Relaxed structures from a DFT study of atomic O adsorbed on chlorinated monoclinic HfO2(-111), with 2.3 terminal Cl and 6.9 bridging Cl per nm²

They can include metastable forms and reference structures, such as a clean host or a free molecule. Learned potentials proposed many of the starting structures, and made any amorphous part.

A slab (Cl24Hf36O61), relaxed in r2SCAN+rVV10 with the first 42 atoms held:
121
Lattice="11.8704 0 0 -4.9449 11.0328 0 0 0 28" pbc="T T F"
Cl 4.511 2.11 5
Cl -1.092 5.788 5.001
Cl 5.171 9.465 5
Cl -0.351 2.509 5.469
Cl 5.913 6.187 5.468
Cl 0.31 9.863 5.469
Cl 7.944 3.608 5.684
Cl 2.34 7.286 5.684
Cl -3.265 10.963 5.684
Cl 7.888 0.628 5.99
Cl 2.283 4.305 5.99
Cl -3.322 7.982 5.99
O 10.39 0.469 7.192
Hf 9.594 2.335 7.177
O 4.785 4.146 7.191
Hf 3.989 6.012 7.177
O -0.821 7.824 7.192
Hf -1.616 9.69 7.177
Hf 3.752 2.41 7.281
Hf -1.853 6.087 7.281
Hf 4.412 9.765 7.281
O 4.139 0.48 7.472
O -1.466 4.158 7.473
O 4.799 7.835 7.473
Hf 6.124 0.074 7.667
Hf 0.519 3.752 7.667
Hf 6.784 7.429 7.666
O 1.78 2.051 7.759
O 8.045 5.729 7.76
O 2.44 9.406 7.759
Hf 0.452 0.42 7.875
Hf 6.717 4.098 7.874
Hf 1.112 7.775 7.874
O 5.896 2.092 8.122
O 0.29 5.77 8.122
O 6.556 9.447 8.122
O -0.585 2.196 8.509
O 5.681 5.873 8.509
O 0.076 9.551 8.509
O 8.383 2.891 8.671
O 2.777 6.569 8.671
O -2.828 10.246 8.671
O 3.755 2.934 9.394
O -1.841 6.583 9.394
O 4.421 10.274 9.365
O 6.609 0.196 9.738
O 7.293 7.532 9.741
O 1.019 3.877 9.762
O 0.225 0.291 9.988
O 6.494 3.965 9.984
O 0.886 7.643 9.98
Hf 6.125 9.357 10.235
Hf 5.421 2.043 10.287
Hf -0.16 5.713 10.288
O 4.861 7.765 10.438
O 4.186 0.41 10.456
O -1.409 4.074 10.468
Hf -0.274 2.315 10.638
Hf 5.997 5.981 10.64
Hf 0.366 9.666 10.624
Hf 8.529 3.469 10.673
Hf 2.926 7.17 10.668
Hf -2.692 10.835 10.683
O 4.064 5.381 10.83
O -1.547 9.045 10.827
Hf 8.38 0.067 10.918
O 9.673 1.666 10.86
Hf 2.825 3.761 10.992
Hf -2.778 7.409 10.996
O 1.753 1.842 11.303
O 8.046 5.459 11.304
O 2.384 9.187 11.284
O 7.222 1.921 11.505
O 1.665 5.622 11.531
O -3.984 9.266 11.482
O 5.114 10.144 11.825
O 4.493 2.843 11.899
O -1.085 6.531 11.88
O 6.126 6.496 12.62
O -0.165 2.872 12.683
O 0.499 10.257 12.668
O 8.868 3.508 12.779
O 3.303 7.373 12.78
O -2.385 10.944 12.757
O 7.992 0.007 13.051
O -3.235 7.325 13.112
O 2.389 3.709 13.164
O 0.198 0.156 13.44
Hf 1.561 1.69 13.41
Hf 7.8 5.355 13.42
Hf 2.162 9.066 13.431
O 0.887 7.42 13.521
Hf 7.736 1.998 13.571
O 6.482 3.734 13.574
Hf 2.203 5.743 13.597
Hf -3.627 9.351 13.576
O 4.173 5.344 13.846
O -1.565 8.947 13.827
Hf 5.183 10.593 13.763
Hf 4.5 3.4 14.008
Hf -1.108 7.038 13.985
O 9.668 1.514 14.112
O -2.132 5.279 14.095
Hf 4.972 7.303 14.144
O 6.377 8.832 14.126
Hf -0.773 10.757 14.147
O 3.438 1.626 14.208
Hf -1.379 3.4 14.187
O 3.935 9.129 14.43
Cl 6.016 1.379 15.235
Cl 0.409 5.104 15.222
Cl 6.706 6.185 15.603
Cl 0.882 9.468 15.642
Cl 0.327 2.165 15.681
Cl 3.011 6.863 15.839
Cl -2.823 10.483 15.792
Cl 8.532 3.33 15.87
Cl -1.767 7.27 16.31
Cl 4 3.674 16.353
Cl 5.704 10.86 16.609
Cl 5.087 9.106 17.376

A slab (Cl24Hf36O61), relaxed in r2SCAN+rVV10 with the first 42 atoms held:
121
Lattice="11.8704 0 0 -4.9449 11.0328 0 0 0 28" pbc="T T F"
Cl 4.511 2.11 5
Cl -1.092 5.788 5.001
Cl 5.171 9.465 5
Cl -0.351 2.509 5.469
Cl 5.913 6.187 5.468
Cl 0.31 9.863 5.469
Cl 7.944 3.608 5.684
Cl 2.34 7.286 5.684
Cl -3.265 10.963 5.684
Cl 7.888 0.628 5.99
Cl 2.283 4.305 5.99
Cl -3.322 7.982 5.99
O 10.39 0.469 7.192
Hf 9.594 2.335 7.177
O 4.785 4.146 7.191
Hf 3.989 6.012 7.177
O -0.821 7.824 7.192
Hf -1.616 9.69 7.177
Hf 3.752 2.41 7.281
Hf -1.853 6.087 7.281
Hf 4.412 9.765 7.281
O 4.139 0.48 7.472
O -1.466 4.158 7.473
O 4.799 7.835 7.473
Hf 6.124 0.074 7.667
Hf 0.519 3.752 7.667
Hf 6.784 7.429 7.666
O 1.78 2.051 7.759
O 8.045 5.729 7.76
O 2.44 9.406 7.759
Hf 0.452 0.42 7.875
Hf 6.717 4.098 7.874
Hf 1.112 7.775 7.874
O 5.896 2.092 8.122
O 0.29 5.77 8.122
O 6.556 9.447 8.122
O -0.585 2.196 8.509
O 5.681 5.873 8.509
O 0.076 9.551 8.509
O 8.383 2.891 8.671
O 2.777 6.569 8.671
O -2.828 10.246 8.671
O 3.756 2.935 9.394
O -1.84 6.583 9.393
O 4.419 10.274 9.365
O 6.608 0.196 9.738
O 7.292 7.53 9.74
O 1.019 3.879 9.761
O 0.224 0.291 9.987
O 6.495 3.964 9.985
O 0.888 7.645 9.979
Hf 6.123 9.357 10.233
Hf 5.422 2.044 10.289
Hf -0.16 5.713 10.288
O 4.861 7.765 10.441
O 4.186 0.41 10.456
O -1.409 4.075 10.467
Hf -0.273 2.316 10.636
Hf 5.999 5.978 10.639
Hf 0.365 9.667 10.623
Hf 8.53 3.467 10.676
Hf 2.926 7.169 10.667
Hf -2.693 10.838 10.683
O 4.064 5.381 10.828
O -1.547 9.046 10.831
Hf 8.38 0.07 10.918
O 9.674 1.665 10.86
Hf 2.824 3.761 10.992
Hf -2.777 7.408 10.994
O 1.752 1.844 11.299
O 8.051 5.455 11.307
O 2.382 9.19 11.289
O 7.222 1.92 11.508
O 1.664 5.623 11.533
O -3.983 9.266 11.475
O 5.113 10.148 11.824
O 4.49 2.841 11.9
O -1.081 6.539 11.878
O 6.131 6.486 12.616
O -0.17 2.874 12.678
O 0.499 10.268 12.673
O 8.873 3.497 12.782
O 3.301 7.373 12.776
O -2.387 10.945 12.758
O 7.999 0.012 13.053
O -3.232 7.323 13.11
O 2.387 3.712 13.164
O 0.193 0.16 13.434
Hf 1.559 1.697 13.413
Hf 7.807 5.349 13.425
Hf 2.164 9.069 13.431
O 0.888 7.433 13.512
Hf 7.742 2 13.58
O 6.481 3.732 13.575
Hf 2.201 5.748 13.599
Hf -3.629 9.35 13.566
O 4.169 5.343 13.841
O -1.571 8.953 13.843
Hf 5.185 10.595 13.761
Hf 4.497 3.399 14.009
Hf -1.109 7.04 13.984
O -2.116 5.274 14.075
Hf 4.973 7.3 14.128
O 6.377 8.829 14.102
Hf -0.776 10.757 14.142
O 9.669 1.51 14.154
O 3.436 1.623 14.219
Hf -1.364 3.394 14.198
O 3.939 9.125 14.423
Cl 6.016 1.374 15.238
Cl 0.405 5.16 15.235
Cl 0.407 2.228 15.645
Cl 6.699 6.202 15.601
Cl 0.856 9.457 15.649
Cl 3.042 6.886 15.843
Cl -2.902 10.466 15.8
Cl 8.517 3.37 15.859
Cl -1.814 7.265 16.301
Cl 4.021 3.684 16.354
Cl 5.685 10.549 16.672
Cl 3.776 10.773 17.219

A slab (Cl24Hf36O60), relaxed in r2SCAN+rVV10 with the first 42 atoms held:
120
Lattice="11.8704 0 0 -4.9449 11.0328 0 0 0 28" pbc="T T F"
Cl 4.511 2.11 5
Cl -1.092 5.788 5.001
Cl 5.171 9.465 5
Cl -0.351 2.509 5.469
Cl 5.913 6.187 5.468
Cl 0.31 9.863 5.469
Cl 7.944 3.608 5.684
Cl 2.34 7.286 5.684
Cl -3.265 10.963 5.684
Cl 7.888 0.628 5.99
Cl 2.283 4.305 5.99
Cl -3.322 7.982 5.99
O 10.39 0.469 7.192
Hf 9.594 2.335 7.177
O 4.785 4.146 7.191
Hf 3.989 6.012 7.177
O -0.821 7.824 7.192
Hf -1.616 9.69 7.177
Hf 3.752 2.41 7.281
Hf -1.853 6.087 7.281
Hf 4.412 9.765 7.281
O 4.139 0.48 7.472
O -1.466 4.158 7.473
O 4.799 7.835 7.473
Hf 6.124 0.074 7.667
Hf 0.519 3.752 7.667
Hf 6.784 7.429 7.666
O 1.78 2.051 7.759
O 8.045 5.729 7.76
O 2.44 9.406 7.759
Hf 0.452 0.42 7.875
Hf 6.717 4.098 7.874
Hf 1.112 7.775 7.874
O 5.896 2.092 8.122
O 0.29 5.77 8.122
O 6.556 9.447 8.122
O -0.585 2.196 8.509
O 5.681 5.873 8.509
O 0.076 9.551 8.509
O 8.383 2.891 8.671
O 2.777 6.569 8.671
O -2.828 10.246 8.671
O 3.76 2.921 9.388
O -1.846 6.599 9.389
O 4.419 10.276 9.388
O 6.624 0.19 9.748
O 1.019 3.868 9.747
O 7.284 7.545 9.747
O 0.229 0.289 9.986
O 6.495 3.966 9.985
O 0.89 7.644 9.985
Hf 5.438 2.032 10.284
Hf -0.168 5.71 10.284
Hf 6.098 9.387 10.284
O 4.191 0.409 10.451
O -1.414 4.087 10.452
O 4.852 7.764 10.451
Hf -0.273 2.315 10.622
Hf 5.993 5.993 10.623
Hf 0.387 9.67 10.622
Hf 8.527 3.476 10.667
Hf 2.922 7.154 10.667
Hf -2.683 10.832 10.667
O 9.672 1.691 10.828
O 4.067 5.369 10.828
O -1.538 9.046 10.828
Hf 8.429 0.061 10.982
Hf 2.824 3.739 10.982
Hf -2.781 7.417 10.982
O 1.755 1.819 11.296
O 8.02 5.497 11.296
O 2.415 9.174 11.296
O 7.238 1.908 11.517
O 1.633 5.585 11.517
O -3.973 9.263 11.517
O 4.497 2.844 11.883
O -1.108 6.522 11.883
O 5.157 10.199 11.883
O -0.123 2.904 12.642
O 6.142 6.582 12.642
O 0.537 10.259 12.642
O 8.844 3.585 12.751
O 3.238 7.262 12.751
O -2.367 10.94 12.751
O 7.974 0 13.146
O 2.369 3.678 13.146
O -3.236 7.355 13.146
Hf 1.547 1.677 13.412
Hf 7.812 5.354 13.412
Hf 2.207 9.032 13.412
O 0.207 0.058 13.508
O 6.473 3.735 13.508
O 0.867 7.412 13.508
Hf 7.731 2.022 13.572
Hf 2.126 5.699 13.572
Hf -3.479 9.377 13.572
O 9.716 1.622 13.808
O 4.111 5.3 13.807
O -1.495 8.977 13.808
Hf 4.499 3.369 13.992
Hf -1.106 7.047 13.992
Hf 5.159 10.724 13.992
O 3.464 1.628 14.111
Hf -1.354 3.442 14.136
O -2.141 5.306 14.111
Hf 4.911 7.12 14.136
O 4.124 8.983 14.112
Hf -0.694 10.798 14.136
Cl 5.984 1.468 15.268
Cl 0.379 5.144 15.268
Cl 6.644 8.823 15.268
Cl 0.312 2.166 15.606
Cl 6.577 5.844 15.606
Cl 0.972 9.522 15.606
Cl 8.591 3.26 15.81
Cl 2.985 6.937 15.81
Cl -2.619 10.615 15.81
Cl 3.774 3.664 16.284
Cl -1.828 7.342 16.285
Cl 4.435 11.019 16.284
